Relaxed point defects in AgGa2AsSe2 (I-4m2)

Each is one defect in a periodic cell, named by the atoms that it adds and removes. Nearby atoms may have rearranged, and its site needn't be the most stable one. Unless it was free, the lattice is the bulk crystal's, which may come from another functional.

As in place of one Ga atom (Ag9As10Ga17Se18, charge +1, atomic moments summing to 0.7 μB), relaxed in r2SCAN+rVV10:
54
Lattice="11.8902 0 0 0 11.8902 0 5.9451 5.9451 9.1178" pbc="T T T"
Ag 3.822 7.705 0.017
Ag 7.833 3.611 0.146
Ag 3.731 3.764 0.062
Ag 11.762 7.866 0.064
Se 5.847 4.015 1.704
Se 9.925 4.04 1.708
Se 5.918 7.954 1.672
Se 5.881 11.939 1.696
Se 1.947 11.969 1.689
Se 9.839 11.958 1.666
Se 1.859 4.049 1.773
Se 1.932 8.032 1.774
Se 9.854 8.027 1.763
Ga 9.894 2.032 3.084
Ga 5.978 5.996 3.133
Ga 9.941 6.021 3.15
Ga 5.979 9.944 3.088
Ga 9.908 10.034 3.143
Ga 2.051 13.916 3.13
Ga 5.952 13.919 3.118
Ga 13.909 6.036 3.183
Ga 2.079 10.039 3.157
As 7.962 5.984 4.546
As 7.935 9.951 4.539
As 7.943 13.939 4.516
As 11.9 13.95 4.486
As 4.012 5.998 4.562
As 11.918 6.034 4.573
As 4.051 9.962 4.564
As 11.936 10.013 4.563
As 4.002 13.915 4.569
Ga 7.903 11.95 5.899
Ga 4.015 4.011 5.965
Ga 7.974 4.005 5.958
Ga 11.931 4.027 5.972
Ga 4.036 7.974 5.969
Ga 7.972 7.966 5.952
Ga 11.937 8.006 6.014
Ga 4.103 11.939 5.98
As 11.945 11.992 6.077
Se 13.938 7.829 7.386
Se 6.012 7.872 7.391
Se 9.944 7.877 7.397
Se 9.817 11.755 7.398
Se 6.043 11.929 7.427
Se 9.953 15.736 7.379
Se 13.918 15.718 7.376
Se 5.999 15.8 7.376
Se 14.142 11.633 7.499
Ag 17.724 9.833 9.028
Ag 13.774 13.607 9.067
Ag 13.7 17.635 9.073
Ag 9.79 17.664 9.066
Ag 17.714 17.686 9.102

Ag in place of one Se atom (Ag10As9Ga18Se17, charge +1), relaxed in r2SCAN+rVV10:
54
Lattice="11.8902 0 0 0 11.8902 0 5.9451 5.9451 9.1178" pbc="T T T"
Ag 3.771 3.734 0.031
Ag 3.763 11.855 0.03
Ag 7.746 11.906 0.041
Ag 7.695 3.748 0.07
Ag 11.779 7.772 0.153
Ag 5.987 7.957 1.486
Se 1.883 4.01 1.732
Se 9.83 4.001 1.715
Se 2.06 7.975 1.717
Se 5.846 11.946 1.735
Se 1.874 11.958 1.741
Se 9.842 11.961 1.728
Se 5.822 3.999 1.76
Se 9.787 7.978 1.783
Ga 6.002 5.988 3.15
Ga 13.942 5.973 3.15
Ga 5.981 9.941 3.13
Ga 13.928 9.979 3.145
Ga 9.938 5.943 3.165
Ga 9.927 10.007 3.168
Ga 5.99 13.896 3.202
Ga 9.959 13.929 3.157
Ga 13.909 13.929 3.16
As 11.947 5.991 4.537
As 11.935 9.934 4.531
As 4.029 5.994 4.562
As 7.969 5.971 4.578
As 4.02 9.94 4.553
As 7.947 9.952 4.568
As 3.99 13.902 4.587
As 7.99 13.9 4.585
As 11.936 13.91 4.582
Ga 4.038 3.998 5.979
Ga 7.959 3.98 6.003
Ga 11.953 4.009 5.959
Ga 4.04 7.969 5.973
Ga 7.979 7.963 5.971
Ga 11.949 7.964 5.951
Ga 4.016 11.908 5.988
Ga 7.952 11.925 6.009
Ga 11.943 11.91 5.959
Se 6.011 7.864 7.403
Se 9.972 7.873 7.362
Se 13.933 7.907 7.363
Se 13.899 11.727 7.4
Se 9.977 11.757 7.405
Se 5.982 11.882 7.438
Se 5.994 15.752 7.424
Se 9.982 15.883 7.42
Se 13.931 15.941 7.407
Ag 9.673 13.786 8.917
Ag 14.199 13.804 8.853
Ag 17.664 9.787 9.091
Ag 17.662 17.676 9.099

Ag in place of one Se atom (Ag10As9Ga18Se17, charge -1), relaxed in r2SCAN+rVV10:
54
Lattice="11.8902 0 0 0 11.8902 0 5.9451 5.9451 9.1178" pbc="T T T"
Ag 3.867 0.099 0.143
Ag 3.79 3.582 0.124
Ag 11.875 7.824 0.052
Ag 7.299 7.73 1.14
Se 5.944 3.738 1.651
Se 9.873 8.017 1.731
Se 6 11.988 1.679
Se 1.853 3.985 1.753
Se 9.838 3.998 1.758
Ag 4.726 7.924 1.807
Se 2.065 8.034 1.811
Se 9.847 11.943 1.771
Se 1.879 11.978 1.762
Ga 6.122 5.931 2.641
Ga 6.039 9.825 2.836
Ga 2.1 5.932 3.194
Ga 9.975 5.993 3.171
Ga 9.966 9.992 3.243
Ga 6.021 13.813 3.206
Ga 9.942 13.911 3.196
Ga 13.923 13.927 3.224
Ga 13.994 10.078 3.275
As 4.185 5.976 4.408
As 7.907 5.96 4.435
As 7.905 9.959 4.51
As 11.981 6.004 4.562
As 11.983 10.013 4.641
As 4.141 10.058 4.573
As 4.028 13.884 4.611
As 7.99 13.882 4.648
As 11.918 13.911 4.629
Ga 4.071 7.971 5.835
Ga 4.033 4.051 5.92
Ga 7.981 4.055 5.943
Ga 7.969 7.945 5.857
Ga 11.988 4.023 6.001
Ga 12.008 7.986 5.973
Ga 7.962 11.853 6.013
Ga 15.787 11.928 6.129
Ga 11.969 11.978 6.142
Se 6.024 7.834 7.331
Se 9.957 7.865 7.289
Se 14.02 7.881 7.338
Se 13.97 15.699 7.385
Se 6.016 15.817 7.385
Se 9.959 16.007 7.422
Se 9.939 11.685 7.478
Se 5.991 11.839 7.469
Se 13.855 12.137 7.689
Ag 9.213 13.846 8.565
Ag 13.76 9.866 8.981
Ag 13.778 17.659 8.999
Ag 17.603 9.697 9.076
Ag 17.633 17.704 9.114

Ag in place of one Se atom (Ag10As9Ga18Se17, charge -3), loosely relaxed in r2SCAN+rVV10:
54
Lattice="11.8902 0 0 0 11.8902 0 5.9451 5.9451 9.1178" pbc="T T T"
Ag 11.665 7.661 0.043
Ag 3.909 3.652 0.097
Ag 3.834 11.934 0.089
Ag 6.907 7.837 0.811
Se 5.99 12.223 1.574
Se 5.999 3.932 1.686
Se 1.929 3.954 1.732
Se 9.876 3.995 1.716
Se 2.025 7.958 1.674
Se 9.791 7.995 1.767
Se 1.892 11.938 1.76
Se 9.894 11.937 1.772
Ag 4.661 8.125 2.324
Ga 6.481 9.898 2.334
Ga 6.086 6.103 2.789
Ga 2.156 5.934 3.152
Ga 10 5.978 3.165
Ga 2.24 9.975 3.221
Ga 9.939 13.93 3.184
Ga 13.978 13.901 3.229
Ga 5.929 13.965 3.214
Ga 10.076 9.974 3.258
As 4.421 9.911 4.278
As 7.958 9.958 4.433
As 4.173 5.845 4.488
As 7.957 5.936 4.478
As 12.024 6.005 4.534
As 12.109 10.038 4.637
As 7.959 13.895 4.604
As 11.928 13.914 4.606
As 4.006 13.747 4.675
Ga 4.187 7.96 5.711
Ga 8.034 7.963 5.829
Ga 12.074 7.999 5.949
Ga 3.957 3.925 5.968
Ga 7.977 4.009 5.98
Ga 12.007 4.03 5.987
Ga 7.899 11.852 5.963
Ga 15.529 11.558 6.168
Ga 11.945 12.007 6.176
Se 6.094 7.817 7.305
Se 10.026 7.874 7.28
Se 14.126 7.959 7.266
Se 9.877 11.68 7.391
Se 5.975 11.781 7.387
Se 6.007 15.731 7.414
Se 9.988 15.946 7.415
Se 13.907 15.744 7.465
Se 13.594 12.327 7.904
Ag 9.851 13.772 8.831
Ag 13.729 9.918 8.898
Ag 13.848 5.914 8.978
Ag 17.705 9.707 9.06
Ag 17.66 17.676 9.075

Ag in place of one Se atom (Ag10As9Ga18Se17, charge -2, atomic moments summing to 0.6 μB), loosely relaxed in r2SCAN+rVV10:
54
Lattice="11.8902 0 0 0 11.8902 0 5.9451 5.9451 9.1178" pbc="T T T"
Ag 3.863 3.642 0.072
Ag 11.67 7.727 0.052
Ag 3.849 11.911 0.083
Ag 6.972 7.843 0.871
Se 5.981 3.83 1.649
Se 5.999 12.109 1.615
Se 1.914 3.963 1.724
Se 9.871 4.001 1.722
Se 2.039 7.981 1.672
Se 9.759 8.017 1.741
Se 1.897 11.954 1.74
Se 9.888 11.942 1.754
Ag 4.654 8.029 2.334
Ga 6.313 9.882 2.602
Ga 6.146 6.006 2.687
Ga 2.131 5.941 3.143
Ga 9.985 5.996 3.149
Ga 2.174 9.995 3.196
Ga 10.044 9.987 3.234
Ga 5.979 13.891 3.207
Ga 9.955 13.924 3.174
Ga 13.959 13.906 3.208
As 4.187 5.897 4.426
As 4.282 9.98 4.394
As 7.944 5.944 4.457
As 12.008 6.006 4.52
As 7.974 9.981 4.485
As 12.07 10.019 4.619
As 4.016 13.814 4.639
As 7.988 13.895 4.61
As 11.937 13.912 4.604
Ga 4.137 7.956 5.747
Ga 8.015 7.957 5.833
Ga 12.044 7.987 5.941
Ga 3.988 3.981 5.959
Ga 7.982 4.022 5.965
Ga 12.012 4.033 5.975
Ga 7.944 11.881 5.995
Ga 15.676 11.755 6.15
Ga 11.975 11.987 6.147
Se 6.065 7.829 7.297
Se 10.001 7.857 7.276
Se 14.081 7.922 7.278
Se 9.929 11.693 7.419
Se 5.998 11.808 7.427
Se 13.921 15.717 7.444
Se 6.016 15.756 7.4
Se 9.998 15.955 7.394
Se 13.719 12.247 7.821
Ag 9.894 13.807 8.822
Ag 13.769 9.884 8.927
Ag 13.833 17.745 8.988
Ag 17.683 9.691 9.067
Ag 17.663 17.693 9.069

Ag in place of one As atom (Ag10As8Ga18Se18, charge +2), relaxed in r2SCAN+rVV10:
54
Lattice="11.8902 0 0 0 11.8902 0 5.9451 5.9451 9.1178" pbc="T T T"
Ag 3.773 7.82 0.038
Ag 7.747 7.839 0.025
Se 1.932 3.999 1.737
Se 5.915 4.024 1.693
Se 9.905 4.031 1.685
Se 1.87 7.97 1.736
Se 5.852 7.989 1.729
Se 9.832 7.992 1.716
Se 1.938 11.914 1.708
Se 5.92 11.936 1.73
Se 9.903 11.937 1.694
Ga 2.158 1.997 3.042
Ga 9.787 2.038 3.028
Ga 5.959 2.045 3.105
Ga 5.985 6.001 3.129
Ga 9.909 6.019 3.133
Ga 2.055 9.946 3.148
Ga 9.932 9.955 3.147
Ga 2.056 5.999 3.153
Ga 5.988 9.951 3.157
As 7.956 5.992 4.549
As 11.925 5.987 4.508
As 11.943 9.917 4.532
As 4.021 5.999 4.558
As 4.015 9.934 4.567
As 7.97 9.95 4.556
As 4.008 13.907 4.603
As 7.94 13.922 4.575
Ag 11.905 13.889 4.555
Ga 4.021 4.035 5.962
Ga 7.97 4.031 5.965
Ga 11.956 7.939 6.005
Ga 4.023 7.963 5.986
Ga 7.972 7.967 5.956
Ga 4.038 11.891 5.978
Ga 7.976 11.913 5.963
Ga 11.912 4.141 6.072
Ga 11.951 11.768 6.077
Se 6.012 7.83 7.386
Se 9.957 7.902 7.383
Se 13.934 7.894 7.419
Se 6.013 11.81 7.393
Se 9.96 11.88 7.413
Se 13.94 11.884 7.425
Se 5.993 15.739 7.378
Se 9.939 15.797 7.404
Se 13.912 15.799 7.378
Ag 17.755 9.73 9.088
Ag 9.778 9.781 9.115
Ag 13.821 9.857 9.114
Ag 17.649 13.683 9.114
Ag 17.743 17.639 9.079
Ag 13.744 17.702 9.115
Ag 9.87 17.79 9.108

Ag in place of one As atom (Ag10As8Ga18Se18, charge -2), loosely relaxed in r2SCAN+rVV10:
54
Lattice="11.8902 0 0 0 11.8902 0 5.9451 5.9451 9.1178" pbc="T T T"
Ag 11.603 3.898 0
Ag 3.849 3.603 0.142
Ag 0.155 11.637 0.113
Ag 3.34 11.586 0.08
Ag 7.78 11.756 0.157
Se 1.872 4.208 1.631
Se 5.85 7.997 1.629
Se 5.945 3.986 1.707
Se 9.878 7.936 1.693
Se 2.013 8.13 1.668
Se 5.748 11.917 1.689
Se 9.941 11.852 1.706
Se 9.813 3.937 1.838
Se 1.884 12.118 2.055
Ga 5.958 6.019 3.075
Ga 9.979 5.964 3.123
Ga 13.894 6.137 3.077
Ga 5.94 9.943 3.112
Ga 9.927 9.907 3.123
Ga 13.879 10.009 3.212
Ga 10.734 13.763 3.222
Ga 5.968 13.88 3.189
Ga 13.312 2.463 3.38
As 8.146 13.84 4.399
As 11.965 5.91 4.541
As 4.002 5.983 4.519
As 7.943 6.001 4.481
As 7.93 9.923 4.539
As 3.872 13.953 4.453
As 11.877 9.848 4.607
As 3.993 9.937 4.595
Ga 12.553 3.616 5.517
Ga 7.985 3.95 5.825
Ga 4.115 3.953 5.947
Ga 7.897 11.95 5.93
Ga 3.978 12.006 5.896
Ga 11.916 7.831 6.011
Ga 4.02 7.927 5.984
Ga 7.926 7.936 5.963
Ga 11.851 11.814 6.014
Ag 10.609 13.929 5.957
Se 10.004 16.138 7.188
Se 6.094 15.834 7.339
Se 9.901 7.797 7.421
Se 13.921 7.837 7.416
Se 5.984 7.861 7.446
Se 13.896 11.84 7.371
Se 5.921 11.875 7.365
Se 14.095 15.9 7.424
Se 9.792 11.709 7.543
Ag 9.745 14.051 8.819
Ag 13.851 9.802 9.099
Ag 13.757 13.823 9.052
Ag 17.775 13.807 9.103

Ag in place of one As atom (Ag10As8Ga18Se18, charge -4), loosely relaxed in r2SCAN+rVV10:
54
Lattice="11.8902 0 0 0 11.8902 0 5.9451 5.9451 9.1178" pbc="T T T"
Ag 7.779 11.632 0.024
Ag 3.794 3.618 0.132
Ag 11.614 3.899 0.062
Ag 11.704 11.738 0.125
Ag 3.661 11.801 0.121
Se 5.882 7.969 1.611
Se 5.934 3.995 1.696
Se 1.853 4.056 1.707
Se 1.97 8.046 1.701
Se 9.844 8.028 1.711
Se 5.86 11.952 1.717
Se 1.851 12.032 1.83
Se 9.769 11.974 1.812
Se 9.78 4.014 1.867
Ga 5.953 6.011 3.088
Ga 9.96 6.041 3.13
Ga 13.819 6.032 3.084
Ga 5.934 9.927 3.095
Ga 9.945 9.993 3.167
Ga 13.784 9.998 3.158
Ga 6.071 13.925 3.232
Ga 10.668 13.9 3.397
Ga 13.355 14.013 3.5
As 3.973 13.919 4.433
As 3.968 5.974 4.499
As 7.929 5.995 4.524
As 7.903 9.946 4.54
As 3.962 9.963 4.531
As 8.154 13.888 4.506
As 11.904 5.932 4.574
As 11.87 10.052 4.654
Ga 12.389 3.533 5.401
Ga 12.601 12.402 5.38
Ga 4.069 3.938 5.921
Ga 3.988 7.957 5.925
Ga 11.896 7.964 5.888
Ga 4.07 12 5.932
Ga 7.965 3.965 5.953
Ga 7.906 7.962 5.956
Ga 7.937 11.945 5.989
Ag 10.692 13.77 6.242
Se 13.888 7.787 7.34
Se 14.02 15.795 7.339
Se 9.915 7.833 7.361
Se 5.936 7.911 7.417
Se 9.81 11.625 7.44
Se 14.054 11.723 7.369
Se 5.971 11.868 7.404
Se 5.999 15.894 7.378
Se 9.879 16.02 7.398
Ag 9.669 13.782 8.915
Ag 13.793 13.702 8.998
Ag 13.836 9.646 9.107
Ag 17.739 13.83 9.104

Ag in place of one As atom (Ag10As8Ga18Se18, charge +1, atomic moments summing to 0.6 μB), relaxed in r2SCAN+rVV10:
54
Lattice="11.8902 0 0 0 11.8902 0 5.9451 5.9451 9.1178" pbc="T T T"
Ag 3.935 3.815 -0.001
Ag 3.731 7.839 0.044
Ag 7.797 7.875 0.04
Se 2.028 11.82 1.566
Se 1.986 4.005 1.66
Se 5.96 4.022 1.717
Se 9.93 4.026 1.687
Se 5.855 7.984 1.719
Se 9.897 11.904 1.665
Se 1.842 7.923 1.772
Se 9.856 7.958 1.767
Se 5.972 11.955 1.79
Ga 1.981 1.92 2.923
Ga 9.898 2.001 3.011
Ga 5.962 6.005 3.141
Ga 2.036 9.939 3.116
Ga 5.976 2.066 3.168
Ga 13.891 5.935 3.167
Ga 9.939 5.98 3.188
Ga 5.978 9.933 3.167
Ga 9.946 9.952 3.156
As 11.949 9.992 4.544
As 3.914 13.898 4.506
As 11.919 5.893 4.605
As 3.99 5.968 4.556
As 7.943 5.972 4.557
As 3.993 9.92 4.557
As 7.968 9.947 4.556
As 8.014 13.926 4.567
Ag 11.954 13.931 4.555
Ga 3.958 3.978 5.945
Ga 7.955 7.957 5.946
Ga 11.977 7.954 5.944
Ga 4.001 11.919 5.924
Ga 7.961 4.012 5.996
Ga 4.025 7.939 5.973
Ga 7.972 11.923 5.956
Ga 11.912 11.876 6.1
Ga 11.828 15.847 6.186
Se 9.977 7.95 7.323
Se 5.979 11.836 7.345
Se 5.946 15.71 7.341
Se 6.006 7.832 7.394
Se 13.932 7.94 7.396
Se 9.925 11.874 7.446
Se 13.937 11.909 7.424
Se 13.915 15.854 7.449
Se 9.84 15.892 7.546
Ag 10.039 6.068 9.113
Ag 17.784 9.777 9.07
Ag 13.848 9.884 9.115
Ag 17.646 13.68 9.116
Ag 17.757 17.598 9.071
Ag 13.725 17.802 9.111

Ag in place of one As atom (Ag10As8Ga18Se18, charge -1, atomic moments summing to 0.7 μB), loosely relaxed in r2SCAN+rVV10:
54
Lattice="11.8902 0 0 0 11.8902 0 5.9451 5.9451 9.1178" pbc="T T T"
Ag 11.824 7.88 0.023
Ag 3.976 3.631 0.076
Ag 0.119 11.678 0.142
Ag 3.26 11.589 0.176
Se 1.983 4.231 1.576
Se 5.835 7.993 1.615
Se 5.75 11.894 1.623
Se 6.028 3.987 1.673
Se 9.842 7.907 1.704
Se 1.985 8.189 1.695
Se 9.844 11.829 1.693
Se 9.917 3.885 1.848
Se 1.741 12.209 2.148
Ga 9.965 5.937 3.143
Ga 5.957 6.014 3.059
Ga 13.88 6.161 3.057
Ga 5.923 9.942 3.088
Ga 9.886 9.881 3.124
Ga 6.039 13.855 3.077
Ga 13.841 10.047 3.277
Ga 10.244 13.711 3.337
Ga 13.839 2.521 3.369
As 11.96 5.869 4.53
As 3.992 5.996 4.489
As 7.928 5.966 4.483
As 7.897 9.91 4.543
As 8.013 13.835 4.51
As 4.087 13.942 4.498
As 11.828 9.843 4.632
As 3.992 9.945 4.588
Ga 12.597 3.532 5.241
Ga 4.133 4.004 5.944
Ga 7.935 3.977 5.905
Ga 7.925 7.917 5.948
Ga 4.004 11.975 5.928
Ga 11.919 7.8 6.023
Ga 4.009 7.926 5.975
Ga 11.848 11.809 6.045
Ga 7.861 11.892 5.975
Ag 10.737 14.003 6.038
Se 14.01 15.812 7.246
Se 9.933 16.173 7.211
Se 5.979 7.836 7.418
Se 9.893 7.779 7.411
Se 13.925 7.847 7.429
Se 5.911 11.864 7.429
Se 13.915 11.851 7.375
Se 6.043 15.849 7.404
Se 9.785 11.803 7.525
Ag 9.711 14.158 8.87
Ag 13.742 13.86 9.042
Ag 17.642 9.782 9.107
Ag 13.993 9.859 9.106
Ag 13.695 17.588 9.111

Ag in place of one As atom (Ag10As8Ga18Se18, charge -3, atomic moments summing to 0.6 μB), loosely relaxed in r2SCAN+rVV10:
54
Lattice="11.8902 0 0 0 11.8902 0 5.9451 5.9451 9.1178" pbc="T T T"
Ag 11.659 3.908 0.016
Ag 11.857 7.868 0.001
Ag 3.796 3.636 0.1
Ag 0.078 11.673 0.118
Ag 3.307 11.662 0.131
Ag 7.755 11.731 0.136
Se 5.872 7.964 1.628
Se 5.9 3.967 1.72
Se 1.876 4.13 1.693
Se 9.888 7.992 1.69
Se 2.058 8.08 1.662
Se 5.733 11.91 1.693
Se 9.89 11.92 1.726
Se 9.79 4.029 1.777
Se 1.82 12.092 2.074
Ga 5.959 5.995 3.087
Ga 9.981 6.013 3.118
Ga 13.877 6.097 3.079
Ga 5.95 9.924 3.1
Ga 9.973 9.96 3.128
Ga 13.877 9.967 3.201
Ga 5.955 13.864 3.216
Ga 10.673 13.898 3.21
Ga 13.269 2.36 3.483
As 8.13 13.859 4.421
As 11.948 5.93 4.546
As 3.993 5.966 4.524
As 7.949 5.997 4.494
As 7.949 9.929 4.515
As 3.876 13.917 4.476
As 4.009 9.931 4.588
As 11.906 9.902 4.618
Ga 12.485 3.617 5.518
Ga 12.083 12.061 5.812
Ga 7.982 3.958 5.878
Ga 7.968 11.937 5.933
Ga 4.05 11.989 5.931
Ag 10.523 13.987 5.923
Ga 4.09 3.933 5.953
Ga 4.021 7.924 5.974
Ga 7.931 7.95 5.953
Ga 11.897 7.878 5.971
Se 9.93 16.114 7.327
Se 9.899 7.793 7.404
Se 13.907 7.81 7.386
Se 5.986 7.876 7.439
Se 9.902 11.645 7.426
Se 13.999 11.776 7.391
Se 6.004 11.876 7.38
Se 6.058 15.851 7.356
Se 14.064 15.87 7.423
Ag 9.748 13.878 8.781
Ag 13.779 13.763 9.038
Ag 13.773 9.726 9.102

Ga in place of one Se atom (Ag9As9Ga19Se17, charge -3), loosely relaxed in r2SCAN+rVV10:
54
Lattice="11.8902 0 0 0 11.8902 0 5.9451 5.9451 9.1178" pbc="T T T"
Ag 11.447 7.645 0.004
Ag 3.895 3.797 0.124
Ag 3.897 11.878 0.143
Ag 6.887 7.898 0.59
Se 6.052 12.162 1.615
Se 1.69 7.9 1.699
Se 1.896 3.948 1.762
Se 5.967 4.02 1.757
Se 9.855 4.011 1.776
Se 9.687 8.005 1.824
Se 1.9 11.898 1.762
Se 9.894 11.923 1.818
Ga 4.813 8.114 2.058
Ga 6.499 9.865 2.483
Ga 6.073 6.2 2.939
Ga 2.138 9.85 3.15
Ga 5.908 2.083 3.192
Ga 2.082 5.968 3.154
Ga 9.968 6.008 3.218
Ga 9.917 13.927 3.223
Ga 13.938 13.87 3.23
Ga 10.063 9.953 3.304
As 4.337 9.782 4.186
As 4.099 5.824 4.513
As 7.985 9.975 4.541
As 7.953 5.984 4.566
As 11.998 5.997 4.581
As 7.913 13.907 4.609
As 11.912 13.891 4.63
As 12.091 10.012 4.66
As 3.984 13.728 4.663
Ga 4.129 7.909 5.742
Ga 8.056 7.984 5.938
Ga 3.915 3.898 5.967
Ga 7.922 4.023 5.98
Ga 11.968 4.02 5.993
Ga 12.052 7.986 5.997
Ga 15.591 11.523 6.035
Ga 7.888 11.893 6.004
Ga 11.927 11.966 6.176
Se 6.045 7.836 7.331
Se 14.108 7.986 7.324
Se 10.049 7.92 7.396
Se 5.908 11.765 7.374
Se 9.854 11.787 7.429
Se 5.942 15.728 7.412
Se 9.942 16.015 7.352
Se 13.882 15.72 7.478
Se 13.708 12.232 7.788
Ag 10.034 13.9 8.859
Ag 13.898 5.908 8.97
Ag 13.7 9.916 9.002
Ag 17.663 9.716 9.102
Ag 17.651 17.674 9.097

Ga in place of one Ag atom (Ag8As9Ga19Se18, charge +2), relaxed in r2SCAN+rVV10:
54
Lattice="11.8902 0 0 0 11.8902 0 5.9451 5.9451 9.1178" pbc="T T T"
Ag 11.726 3.951 0.048
Ag 3.839 7.732 0.001
Ag 11.741 7.744 0.002
Se 1.943 11.945 1.581
Se 9.959 11.938 1.556
Se 5.865 4.028 1.736
Se 1.931 4.057 1.707
Se 9.795 4.052 1.715
Se 1.926 7.952 1.692
Se 5.874 7.97 1.735
Se 9.82 7.951 1.692
Se 5.895 11.94 1.754
Ga 5.974 2.055 3.143
Ga 9.962 2.099 3.122
Ga 13.882 2.107 3.126
Ga 5.992 5.998 3.148
Ga 9.961 9.887 3.118
Ga 13.895 9.891 3.122
Ga 9.957 6.006 3.157
Ga 13.923 6.008 3.159
Ga 5.978 9.935 3.153
As 11.931 9.967 4.529
As 11.925 13.913 4.537
As 4.025 5.985 4.579
As 7.968 5.981 4.574
As 11.94 5.993 4.554
As 3.996 9.939 4.556
As 7.968 9.944 4.556
As 3.996 13.919 4.551
As 7.961 13.907 4.554
Ga 11.952 7.974 5.95
Ga 3.948 4.019 5.994
Ga 8.043 4.017 5.989
Ga 11.95 4.011 5.954
Ga 3.947 7.948 5.99
Ga 8.052 7.94 5.982
Ga 3.987 11.926 5.951
Ga 7.999 11.921 5.964
Ga 11.943 11.935 5.959
Se 10.001 7.882 7.402
Se 13.896 7.866 7.417
Se 5.991 11.844 7.351
Se 9.972 11.816 7.371
Se 13.914 11.817 7.372
Se 9.996 15.746 7.396
Se 13.898 15.766 7.416
Se 6 7.893 7.53
Se 5.997 15.906 7.56
Ga 5.96 5.963 9.115
Ag 9.769 9.775 9.113
Ag 13.669 9.779 9.106
Ag 13.678 13.679 9.111
Ag 9.882 17.682 9.058
Ag 13.692 17.681 9.113
